Relaxed structures from a DFT study of these cases:
- HfI4 adsorbed on a full inhibitor layer of acetic acid (bound by AcOH → C2H3O2* + ½ H2; 6.7 per nm²) on bare Cu(111)
- the reaction [C2H3O2]* + HfI4 → I* + [C2H3O2]HfI3* at a full inhibitor layer of acetic acid (bound by AcOH → C2H3O2* + ½ H2; 6.7 per nm²) on bare Cu(111)
- the reaction HfI4 → HfI3* + I* at a full inhibitor layer of acetic acid (bound by AcOH → C2H3O2* + ½ H2; 6.7 per nm²) on bare Cu(111)
- HfI4 adsorbed on a full inhibitor layer of acetic acid (bound by AcOH → C2H3O2* + ½ H2; 6.7 per nm²), less one molecule per cell, on bare Cu(111)
- the reaction HfI4 → HfI3* + I* at a full inhibitor layer of acetic acid (bound by AcOH → C2H3O2* + ½ H2; 6.7 per nm²), less one molecule per cell, on bare Cu(111)
- the reaction [C2H3O2]* + HfI4 → I* + [C2H3O2]HfI3* at a full inhibitor layer of acetic acid (bound by AcOH → C2H3O2* + ½ H2; 6.7 per nm²), less one molecule per cell, on bare Cu(111)

They can include metastable forms and reference structures, such as a clean host or a free molecule. Learned potentials proposed many of the starting structures, and made any amorphous part.

A slab (C20Cu108H30HfI4O20), relaxed in r2SCAN+rVV10 with the first 54 atoms held:
183
Lattice="13.0813 0 0 -6.5407 11.3288 0 0 0 30" pbc="T T F"
Cu 2.907 0 6
Cu 7.267 0 6
Cu 11.628 0 6
Cu 0.727 1.259 6
Cu 5.087 1.259 6
Cu 9.448 1.259 6
Cu -1.454 2.518 6
Cu 2.907 2.518 6
Cu 7.267 2.518 6
Cu 0.727 3.776 6
Cu 5.087 3.776 6
Cu 9.448 3.776 6
Cu -1.454 5.035 6
Cu 2.907 5.035 6
Cu 7.267 5.035 6
Cu -3.634 6.294 6
Cu 0.727 6.294 6
Cu 5.087 6.294 6
Cu -1.454 7.553 6
Cu 2.907 7.553 6
Cu 7.267 7.553 6
Cu -3.634 8.811 6
Cu 0.727 8.811 6
Cu 5.087 8.811 6
Cu -5.814 10.07 6
Cu -1.453 10.07 6
Cu 2.907 10.07 6
Cu 1.454 0 8.056
Cu 5.814 0 8.056
Cu 10.174 0 8.056
Cu -0.727 1.259 8.056
Cu 3.634 1.259 8.056
Cu 7.994 1.259 8.056
Cu 1.454 2.518 8.056
Cu 5.814 2.518 8.056
Cu 10.174 2.518 8.056
Cu -0.727 3.776 8.056
Cu 3.634 3.776 8.056
Cu 7.994 3.776 8.056
Cu -2.907 5.035 8.056
Cu 1.454 5.035 8.056
Cu 5.814 5.035 8.056
Cu -0.727 6.294 8.056
Cu 3.634 6.294 8.056
Cu 7.994 6.294 8.056
Cu -2.907 7.553 8.056
Cu 1.454 7.553 8.056
Cu 5.814 7.553 8.056
Cu -5.087 8.811 8.056
Cu -0.727 8.811 8.056
Cu 3.634 8.811 8.056
Cu -2.907 10.07 8.056
Cu 1.454 10.07 8.056
Cu 5.814 10.07 8.056
Cu 2.171 1.24 10.148
Cu 6.523 1.239 10.071
Cu 10.905 1.241 10.133
Cu 0.003 2.48 10.145
Cu 4.359 2.484 10.135
Cu 8.737 2.508 10.08
Cu 2.183 3.726 10.083
Cu 6.543 3.747 10.081
Cu 10.893 3.756 10.133
Cu -0.001 4.997 10.088
Cu 4.349 5.013 10.096
Cu 8.693 5.007 10.103
Cu -2.195 6.274 10.061
Cu 2.16 6.285 10.094
Cu 6.516 6.284 10.123
Cu -0.02 7.53 10.061
Cu 4.342 7.539 10.133
Cu 8.692 7.555 10.093
Cu -2.216 8.802 10.135
Cu 2.189 8.805 10.082
Cu -0.026 10.048 10.056
Cu -2.202 11.308 10.127
Cu 2.192 11.313 10.094
Cu 6.528 8.792 10.155
Cu -4.394 10.05 10.164
Cu 4.356 10.068 10.158
Cu 6.533 11.306 10.195
Cu 9.445 6.266 12.033
Cu 0.691 8.782 12.028
Cu 0.714 11.268 12.028
Cu 9.444 1.266 12.117
Cu 7.295 2.447 12.055
Cu 5.132 3.735 12.103
Cu 0.749 3.752 12.114
Cu -1.462 5.029 12.117
Cu 2.89 5.021 12.051
Cu 7.252 4.983 12.132
Cu 0.67 6.305 12.105
Cu -1.482 7.533 12.101
Cu 2.825 7.535 12.139
Cu 5.042 8.786 12.145
Cu -1.428 10.017 12.146
Cu -3.619 11.286 12.146
Cu 11.581 0.028 12.237
Cu 5.144 1.213 12.175
Cu 0.771 1.251 12.241
Cu -1.437 2.547 12.161
Cu 2.998 2.493 12.188
Cu 9.446 3.817 12.178
Cu 5.01 6.275 12.156
Cu 7.257 7.474 12.171
Cu -3.651 8.764 12.194
Cu 2.845 10.063 12.171
Cu 7.22 10.022 12.256
O 1.812 4.547 13.739
O 8.365 1.752 13.795
O 6.218 4.207 13.843
O 2.367 7.664 14.041
O -0.929 10.118 14.041
O 5.535 1.034 14.105
O -1.395 2.573 14.111
O 4.854 5.955 14.123
O 7.723 6.967 14.059
O -3.608 8.371 14.127
O 5.015 8.785 14.07
O 2.312 9.912 14.076
O -3.642 11.302 14.071
O 11.352 0.355 14.188
O 1.068 1.255 14.21
O 3.316 2.971 14.212
O 9.116 3.821 14.192
O 7.001 9.805 14.225
I -0.924 6.311 14.348
C 8.619 2.742 14.575
C 2.508 3.851 14.564
C 5.571 5.039 14.577
C 2.291 8.778 14.635
C 2.004 0.575 14.719
C 11.567 1.475 14.724
C 8.685 7.551 14.655
C 5.975 9.271 14.724
C -0.94 11.229 14.65
H 7.157 2.45 16.045
C 8.244 2.523 16.008
C 2.257 4.156 16.009
C 5.692 4.873 16.059
H 2.227 5.239 16.146
H 9.216 6.128 16.113
C 8.904 7.177 16.096
C 2.119 8.726 16.126
C -0.823 11.17 16.148
C 2.119 0.5 16.214
C 11.662 1.544 16.225
H 1.268 3.751 16.242
C 5.86 9.165 16.22
H 8.641 1.565 16.345
H 5.409 3.856 16.334
H 6.737 5.015 16.341
H 1.087 8.433 16.342
H 0.231 11.029 16.4
H 2.877 1.22 16.531
H -0.504 2.069 16.496
H -3.404 7.799 16.542
H 2.773 7.962 16.543
H 5.749 8.111 16.486
H 4.944 9.666 16.533
H -1.377 10.313 16.527
H -4.076 10.835 16.499
H 5.364 0.763 16.605
H 10.826 2.127 16.612
H 8.586 3.336 16.646
H 5.065 5.591 16.582
H 2.322 9.694 16.58
H 11.654 0.555 16.676
H 1.182 0.737 16.71
H 2.999 3.687 16.651
H 7.973 7.259 16.656
H 6.72 9.597 16.727
H -1.371 4.51 16.754
C -1.462 4.828 17.801
H -1.844 5.845 17.816
H -2.136 4.133 18.3
C -0.126 4.764 18.425
O 0.595 5.805 18.604
O 0.383 3.656 18.823
I 3.845 6.656 19.308
I 3.607 2.48 19.517
Hf 2.036 4.68 19.732
I 1.252 4.887 22.27

A slab (C18Cu108H27HfI4O18), relaxed in r2SCAN+rVV10 with the first 54 atoms held:
176
Lattice="13.0813 0 0 -6.5407 11.3288 0 0 0 27.5" pbc="T T F"
Cu 2.907 0 6
Cu 7.267 0 6
Cu 11.628 0 6
Cu 0.727 1.259 6
Cu 5.087 1.259 6
Cu 9.448 1.259 6
Cu -1.454 2.518 6
Cu 2.907 2.518 6
Cu 7.267 2.518 6
Cu 0.727 3.776 6
Cu 5.087 3.776 6
Cu 9.448 3.776 6
Cu -1.454 5.035 6
Cu 2.907 5.035 6
Cu 7.267 5.035 6
Cu -3.634 6.294 6
Cu 0.727 6.294 6
Cu 5.087 6.294 6
Cu -1.454 7.553 6
Cu 2.907 7.553 6
Cu 7.267 7.553 6
Cu -3.634 8.811 6
Cu 0.727 8.811 6
Cu 5.087 8.811 6
Cu -5.814 10.07 6
Cu -1.453 10.07 6
Cu 2.907 10.07 6
Cu 1.454 0 8.055
Cu 5.814 0 8.055
Cu 10.174 0 8.055
Cu -0.727 1.259 8.055
Cu 3.634 1.259 8.055
Cu 7.994 1.259 8.055
Cu 1.454 2.518 8.055
Cu 5.814 2.518 8.055
Cu 10.174 2.518 8.055
Cu -0.727 3.776 8.055
Cu 3.634 3.776 8.055
Cu 7.994 3.776 8.055
Cu -2.907 5.035 8.055
Cu 1.454 5.035 8.055
Cu 5.814 5.035 8.055
Cu -0.727 6.294 8.055
Cu 3.634 6.294 8.055
Cu 7.994 6.294 8.055
Cu -2.907 7.553 8.055
Cu 1.454 7.553 8.055
Cu 5.814 7.553 8.055
Cu -5.087 8.811 8.055
Cu -0.727 8.811 8.055
Cu 3.634 8.811 8.055
Cu -2.907 10.07 8.055
Cu 1.454 10.07 8.055
Cu 5.814 10.07 8.055
Cu 6.504 1.235 10.058
Cu 10.897 1.218 10.134
Cu 0.011 2.495 10.143
Cu 8.739 2.493 10.079
Cu 2.154 3.74 10.1
Cu 6.525 3.757 10.059
Cu 10.882 3.768 10.132
Cu -0.026 5.009 10.136
Cu 4.36 5.012 10.089
Cu 8.702 5 10.118
Cu -2.199 6.275 10.113
Cu 2.147 6.286 10.11
Cu 6.53 6.275 10.108
Cu -0.002 7.547 10.082
Cu 4.341 7.513 10.103
Cu -4.358 7.55 10.092
Cu -2.192 8.808 10.132
Cu 2.189 8.782 10.079
Cu 6.56 8.791 10.096
Cu -0.02 10.05 10.076
Cu 4.353 10.061 10.091
Cu -2.206 11.316 10.139
Cu 2.179 11.314 10.088
Cu 2.169 1.25 10.161
Cu 4.338 2.496 10.161
Cu -4.375 10.056 10.167
Cu 6.541 11.312 10.162
Cu 7.259 0.018 12.04
Cu 7.258 2.473 11.991
Cu 2.898 5.035 12.029
Cu 5.08 8.769 12.025
Cu 11.613 2.488 12.101
Cu 5.094 3.774 12.133
Cu 7.237 4.951 12.111
Cu 0.72 6.296 12.135
Cu 9.412 6.257 12.097
Cu -1.426 7.538 12.09
Cu 7.261 7.506 12.116
Cu 0.751 8.832 12.065
Cu 2.918 10.036 12.09
Cu 2.896 -0.001 12.171
Cu 9.44 1.23 12.158
Cu 0.694 1.252 12.226
Cu 5.115 1.26 12.185
Cu 2.913 2.555 12.217
Cu 9.42 3.72 12.197
Cu 0.693 3.783 12.193
Cu -1.529 4.992 12.192
Cu 5.062 6.3 12.166
Cu 2.914 7.505 12.189
Cu -3.585 8.785 12.186
Cu 7.244 10 12.201
Cu -1.415 10.058 12.155
Cu 5.057 11.294 12.21
O 8.204 6.717 13.826
O -0.256 7.076 13.829
O 1.759 9.638 13.757
O 6.118 4.21 13.877
O 8.87 1.296 14.048
O 2.807 0.045 14.113
O 5.512 1.09 14.114
O 3.04 3.193 14.134
O 8.992 3.539 14.129
O 1.047 4.228 14.107
O 6.809 9.564 14.113
O -1.11 10.172 14.084
O 4.875 10.707 14.114
O 0.854 1.138 14.193
O -1.68 5.385 14.167
O 5.169 6.215 14.165
O 2.756 7.692 14.213
O -3.491 8.439 14.168
C 8.716 2.412 14.628
C 5.693 5.17 14.61
C -0.953 6.311 14.589
C -4.22 7.519 14.589
C 2.187 8.742 14.573
C 1.838 0.555 14.731
C 2.124 3.88 14.671
C 5.751 9.985 14.668
C -1.082 11.285 14.674
H 7.02 2.34 15.847
C 8.102 2.371 15.997
H 2.722 5.406 15.988
H 5.041 8.545 16.025
C 1.952 9.028 16.024
I -1.318 2.585 16.052
C 2.347 4.381 16.072
C 5.857 5.009 16.092
C -0.887 6.61 16.056
C 8.732 7.279 16.062
C 5.496 9.54 16.082
C 1.884 0.471 16.233
H -1.22 7.639 16.207
H 0.873 9.029 16.192
H 2.322 10.03 16.249
C -1.076 11.26 16.18
H 6.923 5.009 16.32
H 9.078 6.266 16.282
H 7.677 7.334 16.335
H 5.46 4.041 16.397
H 0.153 6.548 16.382
H 8.406 1.467 16.523
H -1.608 10.38 16.538
H -4.167 10.874 16.532
H -0.042 11.209 16.526
H 5.016 0.841 16.576
H 2.481 1.308 16.606
H 8.361 3.258 16.571
H 3.084 3.777 16.596
H 1.407 4.402 16.623
H 5.361 5.814 16.63
H -1.502 5.922 16.63
H -3.774 8.005 16.632
H 6.43 9.457 16.634
H 4.81 10.217 16.585
H 0.889 0.545 16.664
H 2.43 8.288 16.662
Hf 11.313 2.577 18.632
I 10.065 0.305 19.309
I 9.804 4.696 19.279
I 0.611 2.744 19.837

A slab (C18Cu108H27HfI4O18), relaxed in r2SCAN+rVV10 with the first 54 atoms held:
176
Lattice="13.0813 0 0 -6.5407 11.3288 0 0 0 27.5" pbc="T T F"
Cu 2.907 0 6
Cu 7.267 0 6
Cu 11.628 0 6
Cu 0.727 1.259 6
Cu 5.087 1.259 6
Cu 9.448 1.259 6
Cu -1.454 2.518 6
Cu 2.907 2.518 6
Cu 7.267 2.518 6
Cu 0.727 3.776 6
Cu 5.087 3.776 6
Cu 9.448 3.776 6
Cu -1.454 5.035 6
Cu 2.907 5.035 6
Cu 7.267 5.035 6
Cu -3.634 6.294 6
Cu 0.727 6.294 6
Cu 5.087 6.294 6
Cu -1.454 7.553 6
Cu 2.907 7.553 6
Cu 7.267 7.553 6
Cu -3.634 8.811 6
Cu 0.727 8.811 6
Cu 5.087 8.811 6
Cu -5.814 10.07 6
Cu -1.453 10.07 6
Cu 2.907 10.07 6
Cu 1.454 0 8.055
Cu 5.814 0 8.055
Cu 10.174 0 8.055
Cu -0.727 1.259 8.055
Cu 3.634 1.259 8.055
Cu 7.994 1.259 8.055
Cu 1.454 2.518 8.055
Cu 5.814 2.518 8.055
Cu 10.174 2.518 8.055
Cu -0.727 3.776 8.055
Cu 3.634 3.776 8.055
Cu 7.994 3.776 8.055
Cu -2.907 5.035 8.055
Cu 1.454 5.035 8.055
Cu 5.814 5.035 8.055
Cu -0.727 6.294 8.055
Cu 3.634 6.294 8.055
Cu 7.994 6.294 8.055
Cu -2.907 7.553 8.055
Cu 1.454 7.553 8.055
Cu 5.814 7.553 8.055
Cu -5.087 8.811 8.055
Cu -0.727 8.811 8.055
Cu 3.634 8.811 8.055
Cu -2.907 10.07 8.055
Cu 1.454 10.07 8.055
Cu 5.814 10.07 8.055
Cu 6.507 1.236 10.058
Cu 10.898 1.221 10.129
Cu 0.013 2.5 10.135
Cu 8.74 2.499 10.074
Cu 2.156 3.744 10.096
Cu 6.528 3.76 10.057
Cu 10.884 3.774 10.126
Cu -0.024 5.013 10.131
Cu 4.362 5.016 10.084
Cu 8.703 5.004 10.117
Cu -2.197 6.279 10.109
Cu 2.15 6.29 10.109
Cu 6.533 6.279 10.105
Cu -0.001 7.549 10.076
Cu 4.343 7.516 10.101
Cu -4.356 7.554 10.089
Cu -2.19 8.812 10.131
Cu 2.191 8.785 10.073
Cu 6.561 8.795 10.092
Cu -0.019 10.055 10.075
Cu 4.355 10.066 10.084
Cu -2.206 11.319 10.138
Cu 2.177 11.319 10.084
Cu 2.172 1.254 10.159
Cu 4.34 2.498 10.155
Cu -4.372 10.06 10.165
Cu 6.542 11.316 10.156
Cu 7.261 0.02 12.046
Cu 7.262 2.474 11.99
Cu 2.904 5.039 12.026
Cu 5.081 8.776 12.019
Cu 9.444 1.236 12.149
Cu 11.615 2.492 12.089
Cu 5.096 3.776 12.122
Cu 7.237 4.954 12.112
Cu 0.725 6.297 12.13
Cu 9.416 6.262 12.091
Cu -1.423 7.542 12.084
Cu 7.262 7.514 12.11
Cu 0.752 8.831 12.054
Cu 2.922 10.041 12.076
Cu 2.896 0.003 12.176
Cu 0.695 1.257 12.215
Cu 5.115 1.264 12.181
Cu 2.915 2.559 12.213
Cu 9.424 3.725 12.193
Cu 0.695 3.786 12.186
Cu -1.526 4.997 12.188
Cu 5.064 6.307 12.16
Cu 2.917 7.51 12.191
Cu -3.582 8.791 12.187
Cu 7.246 10.007 12.193
Cu -1.415 10.063 12.155
Cu 5.058 11.299 12.206
O 1.743 9.653 13.735
O 8.21 6.713 13.813
O -0.25 7.084 13.822
O 6.145 4.226 13.863
O 8.851 1.311 14.035
O 2.794 0.048 14.122
O 5.509 1.099 14.111
O 3.041 3.206 14.131
O 9.012 3.55 14.131
O 1.042 4.229 14.102
O 6.808 9.558 14.104
O -1.121 10.181 14.089
O 4.864 10.684 14.108
O 0.841 1.142 14.18
O -1.679 5.398 14.166
O 5.163 6.213 14.164
O 2.756 7.721 14.219
O -3.49 8.435 14.173
C 8.722 2.426 14.625
C 5.695 5.17 14.603
C -0.95 6.323 14.585
C -4.216 7.509 14.584
C 2.175 8.77 14.565
C 1.818 0.557 14.728
C 2.122 3.89 14.665
C 5.739 9.956 14.655
C -1.098 11.296 14.675
H 7.042 2.347 15.866
C 8.126 2.381 16.001
I -1.303 2.604 16.044
H 2.68 5.437 15.972
C -0.885 6.63 16.049
H 4.995 8.486 15.955
C 1.933 9.076 16.01
C 2.34 4.4 16.064
C 5.832 4.985 16.085
C 8.738 7.247 16.053
C 5.469 9.468 16.052
C 1.833 0.475 16.231
H -1.222 7.659 16.192
H 0.853 9.092 16.17
H 2.312 10.077 16.223
C -1.118 11.282 16.18
H 6.893 4.99 16.336
H 9.075 6.226 16.253
H 7.684 7.308 16.326
H 5.437 4.008 16.36
H 0.155 6.574 16.374
H 8.44 1.476 16.519
H -1.602 10.376 16.539
H -0.089 11.3 16.545
H 0.821 0.377 16.621
H 4.912 0.838 16.556
H 2.25 1.405 16.627
H 8.391 3.267 16.574
H 3.1 3.823 16.585
H 1.404 4.392 16.621
H 5.317 5.775 16.626
H -1.499 5.944 16.627
H -3.762 7.958 16.635
H 6.398 9.348 16.606
H 4.792 10.14 16.576
H -4.085 10.973 16.555
H 2.4 8.341 16.661
Hf 11.322 2.565 18.622
I 10.036 0.307 19.279
I 9.858 4.708 19.297
I 0.617 2.66 19.844

A slab (C18Cu108H27HfI4O18), relaxed in r2SCAN+rVV10 with the first 54 atoms held:
176
Lattice="13.0813 0 0 -6.5407 11.3288 0 0 0 27.5" pbc="T T F"
Cu 2.907 0 6
Cu 7.267 0 6
Cu 11.628 0 6
Cu 0.727 1.259 6
Cu 5.087 1.259 6
Cu 9.448 1.259 6
Cu -1.454 2.518 6
Cu 2.907 2.518 6
Cu 7.267 2.518 6
Cu 0.727 3.776 6
Cu 5.087 3.776 6
Cu 9.448 3.776 6
Cu -1.454 5.035 6
Cu 2.907 5.035 6
Cu 7.267 5.035 6
Cu -3.634 6.294 6
Cu 0.727 6.294 6
Cu 5.087 6.294 6
Cu -1.454 7.553 6
Cu 2.907 7.553 6
Cu 7.267 7.553 6
Cu -3.634 8.811 6
Cu 0.727 8.811 6
Cu 5.087 8.811 6
Cu -5.814 10.07 6
Cu -1.453 10.07 6
Cu 2.907 10.07 6
Cu 1.454 0 8.055
Cu 5.814 0 8.055
Cu 10.174 0 8.055
Cu -0.727 1.259 8.055
Cu 3.634 1.259 8.055
Cu 7.994 1.259 8.055
Cu 1.454 2.518 8.055
Cu 5.814 2.518 8.055
Cu 10.174 2.518 8.055
Cu -0.727 3.776 8.055
Cu 3.634 3.776 8.055
Cu 7.994 3.776 8.055
Cu -2.907 5.035 8.055
Cu 1.454 5.035 8.055
Cu 5.814 5.035 8.055
Cu -0.727 6.294 8.055
Cu 3.634 6.294 8.055
Cu 7.994 6.294 8.055
Cu -2.907 7.553 8.055
Cu 1.454 7.553 8.055
Cu 5.814 7.553 8.055
Cu -5.087 8.811 8.055
Cu -0.727 8.811 8.055
Cu 3.634 8.811 8.055
Cu -2.907 10.07 8.055
Cu 1.454 10.07 8.055
Cu 5.814 10.07 8.055
Cu 6.519 1.249 10.106
Cu 10.888 1.242 10.093
Cu -0.001 2.47 10.098
Cu 4.338 2.505 10.139
Cu 8.711 2.516 10.073
Cu 2.202 3.768 10.114
Cu 6.522 3.759 10.098
Cu 10.895 3.756 10.122
Cu -0.024 5.006 10.068
Cu 4.356 5.03 10.108
Cu 8.732 5.042 10.12
Cu -2.189 6.267 10.15
Cu 2.189 6.276 10.088
Cu 6.542 6.259 10.091
Cu -0.021 7.534 10.072
Cu 4.349 7.541 10.108
Cu 8.702 7.526 10.103
Cu -2.176 8.803 10.097
Cu 2.19 8.809 10.078
Cu 6.528 8.798 10.12
Cu -0.003 10.045 10.087
Cu -4.378 10.067 10.099
Cu 4.351 10.062 10.135
Cu -2.201 11.316 10.129
Cu 2.155 11.323 10.119
Cu 2.18 1.237 10.168
Cu 6.538 11.308 10.161
Cu 0.725 3.76 12.045
Cu 0.706 6.218 12.028
Cu -3.634 8.776 12.042
Cu 5.05 1.286 12.142
Cu 9.399 1.284 12.101
Cu 7.254 2.467 12.114
Cu 11.624 2.491 12.118
Cu 5.082 3.795 12.123
Cu 9.473 3.777 12.118
Cu 7.306 4.974 12.126
Cu 5.11 6.285 12.101
Cu -1.426 7.524 12.138
Cu 2.89 7.546 12.117
Cu 7.268 7.5 12.119
Cu 0.74 8.738 12.051
Cu -1.436 10.018 12.129
Cu 0.689 11.298 12.133
Cu 0.705 1.243 12.205
Cu 2.859 2.518 12.207
Cu -1.411 4.982 12.195
Cu 2.895 5.072 12.193
Cu -3.624 6.306 12.233
Cu 5.017 8.816 12.153
Cu 7.253 10.012 12.173
Cu 2.863 10.12 12.154
Cu -3.629 11.253 12.201
Cu 5.064 11.304 12.157
O 11.044 1.052 13.839
O 6.328 6.813 13.836
O 1.671 8.063 13.78
O -0.37 10.567 13.842
O 5.065 4.034 14.039
O 5.182 1.224 14.102
O 3.294 5.401 14.138
O -1.473 7.706 14.082
O 4.88 8.485 14.118
O -5.563 9.721 14.118
O 2.539 10.088 14.139
O 0.691 1.416 14.188
O 2.573 2.62 14.16
O -1.523 4.582 14.15
O -3.582 6.941 14.156
O -3.58 10.761 14.158
I 8.21 3.409 14.361
C 5.665 0.176 14.571
C 5.682 7.637 14.575
C 2.045 9.02 14.558
C 4.194 4.681 14.672
C -2.535 7.395 14.701
C -4.564 10.208 14.723
C 1.621 2.055 14.759
H 1.085 4.823 14.786
H 0.37 6.409 14.914
C 11.247 1.012 15.079
C -0.998 4.834 15.244
H 5.819 10.553 15.165
C 0.369 5.411 15.364
O 11.112 2.071 15.788
H 4.181 10.451 15.771
C 5.073 11.079 15.758
C 1.859 8.779 16.021
C -0.812 11.328 16.049
C 5.882 7.562 16.056
C 4.259 4.567 16.168
C -2.508 7.607 16.187
H 0.81 8.537 16.201
C -4.582 10.137 16.224
C 1.59 2.159 16.258
O -1.651 4.621 16.343
H 6.693 6.882 16.311
H 2.445 7.9 16.3
H -0.964 10.284 16.318
H 6.733 0.283 16.381
H 4.075 3.522 16.418
H 0.685 5.475 16.404
H 6.082 8.563 16.435
H -2.406 8.673 16.381
H 5.012 0.649 16.545
H 5.268 4.798 16.512
H 4.957 7.223 16.525
H -4.762 9.113 16.546
H 1.633 3.206 16.558
H -1.631 7.12 16.613
H 2.153 9.641 16.615
H -5.413 10.742 16.586
H 0.696 1.705 16.675
H 2.477 1.673 16.668
H 3.526 5.202 16.661
H -3.401 7.217 16.666
H -3.655 10.509 16.652
H 5.399 11.266 16.779
Hf 10.424 3.176 17.331
I 8.9 0.963 18.102
I 8.468 4.946 18.158
I -0.822 3.007 19.317

A slab (C18Cu108H27HfI4O18), relaxed in r2SCAN+rVV10 with the first 54 atoms held:
176
Lattice="13.0813 0 0 -6.5407 11.3288 0 0 0 27.5" pbc="T T F"
Cu 2.907 0 6
Cu 7.267 0 6
Cu 11.628 0 6
Cu 0.727 1.259 6
Cu 5.087 1.259 6
Cu 9.448 1.259 6
Cu -1.454 2.518 6
Cu 2.907 2.518 6
Cu 7.267 2.518 6
Cu 0.727 3.776 6
Cu 5.087 3.776 6
Cu 9.448 3.776 6
Cu -1.454 5.035 6
Cu 2.907 5.035 6
Cu 7.267 5.035 6
Cu -3.634 6.294 6
Cu 0.727 6.294 6
Cu 5.087 6.294 6
Cu -1.454 7.553 6
Cu 2.907 7.553 6
Cu 7.267 7.553 6
Cu -3.634 8.811 6
Cu 0.727 8.811 6
Cu 5.087 8.811 6
Cu -5.814 10.07 6
Cu -1.453 10.07 6
Cu 2.907 10.07 6
Cu 1.454 0 8.055
Cu 5.814 0 8.055
Cu 10.174 0 8.055
Cu -0.727 1.259 8.055
Cu 3.634 1.259 8.055
Cu 7.994 1.259 8.055
Cu 1.454 2.518 8.055
Cu 5.814 2.518 8.055
Cu 10.174 2.518 8.055
Cu -0.727 3.776 8.055
Cu 3.634 3.776 8.055
Cu 7.994 3.776 8.055
Cu -2.907 5.035 8.055
Cu 1.454 5.035 8.055
Cu 5.814 5.035 8.055
Cu -0.727 6.294 8.055
Cu 3.634 6.294 8.055
Cu 7.994 6.294 8.055
Cu -2.907 7.553 8.055
Cu 1.454 7.553 8.055
Cu 5.814 7.553 8.055
Cu -5.087 8.811 8.055
Cu -0.727 8.811 8.055
Cu 3.634 8.811 8.055
Cu -2.907 10.07 8.055
Cu 1.454 10.07 8.055
Cu 5.814 10.07 8.055
Cu 2.171 1.247 10.072
Cu 10.884 1.23 10.066
Cu 6.525 1.253 10.138
Cu -0.023 2.501 10.078
Cu 4.338 2.508 10.128
Cu 8.704 2.496 10.107
Cu 10.88 3.75 10.115
Cu 2.188 3.77 10.099
Cu 6.503 3.76 10.11
Cu -0.003 5.03 10.072
Cu 4.363 5.042 10.145
Cu 8.718 5.024 10.102
Cu -2.182 6.264 10.082
Cu 2.186 6.288 10.133
Cu 6.521 6.298 10.103
Cu -0.004 7.546 10.133
Cu 8.712 7.539 10.12
Cu -2.19 8.784 10.073
Cu -4.374 10.049 10.09
Cu 4.342 10.028 10.147
Cu 0.019 10.06 10.091
Cu -2.165 11.312 10.058
Cu 2.174 11.3 10.141
Cu 6.525 11.3 10.08
Cu 4.359 7.549 10.188
Cu 2.165 8.793 10.15
Cu 6.533 8.785 10.156
Cu -1.446 10.021 12.036
Cu -3.602 11.305 12.026
Cu 9.455 1.246 12.119
Cu 0.7 1.25 12.076
Cu 2.82 2.491 12.147
Cu 7.248 2.506 12.149
Cu 11.625 2.488 12.123
Cu 0.698 3.734 12.056
Cu -1.469 4.944 12.108
Cu 2.876 5.004 12.139
Cu 7.263 5.021 12.051
Cu 9.476 6.235 12.141
Cu 0.708 6.276 12.13
Cu -1.488 7.495 12.097
Cu -3.626 8.839 12.115
Cu -5.787 10.108 12.122
Cu 5.079 11.323 12.089
Cu 7.254 0.02 12.153
Cu 5.055 1.232 12.155
Cu 5.065 3.726 12.183
Cu 9.443 3.76 12.163
Cu 5.117 6.281 12.209
Cu 2.88 7.533 12.188
Cu 7.327 7.508 12.179
Cu 0.662 8.796 12.197
Cu 2.889 10.053 12.206
Cu 5.141 8.832 12.267
O 4.016 0.448 13.818
O -0.162 5.192 13.755
O 8.098 3.428 13.895
O -2.392 6.943 13.864
O 6.923 0.019 14.087
O 2.342 1.907 14.057
O 4.727 3.575 14.123
O 2.854 4.804 14.066
O 7.535 7.025 14.113
O 2.848 7.651 14.121
O -3.34 8.953 14.084
O -0.074 9.153 14.075
O -5.783 10.417 14.051
O 5.442 6.233 14.151
O 5.486 9.116 14.223
O 2.811 9.89 14.163
I 11.081 1.399 14.416
C 3.11 1.026 14.52
C -2.885 7.898 14.572
C 3.775 4.202 14.68
C 6.516 6.564 14.712
C 2.885 8.762 14.721
C 6.418 9.803 14.723
C 0.076 10.272 14.664
C -0.376 5.322 14.994
C 8.153 3.309 15.144
H 6.154 2.646 15.362
H 0.241 7.272 15.398
H 1.507 6.077 15.521
O -1.308 4.67 15.565
O 9.143 3.796 15.801
C 0.461 6.265 15.77
H 7.414 1.527 15.889
C 7.104 2.575 15.888
C 3.002 0.614 15.95
C -2.902 7.688 16.048
H -3.366 10.87 16.021
C 3.699 4.22 16.176
C 6.593 6.376 16.203
C 2.993 8.716 16.219
C 6.511 9.919 16.218
C -0.125 10.326 16.151
H -3.447 6.767 16.255
H 2.034 0.89 16.357
H 6.562 5.309 16.429
H -1.889 7.531 16.42
H -0.905 11.055 16.373
H 3.779 1.132 16.52
H 2.763 3.751 16.489
H 3.666 5.259 16.509
H 3.704 7.941 16.5
H 7.487 9.552 16.541
H 6.448 10.972 16.502
H 4.542 3.712 16.637
H 7.498 6.805 16.622
H 2.025 8.437 16.642
H -3.364 8.523 16.569
H -0.402 9.357 16.558
H 3.288 9.683 16.62
H 0.794 10.679 16.624
H 5.716 6.825 16.668
H 5.72 9.364 16.712
H 0.272 6.185 16.839
H 7.053 2.912 16.922
Hf 10.825 3.457 16.893
I 0.286 2.717 17.78
I 9.734 1.151 18.06
I -2.869 5.227 18.865
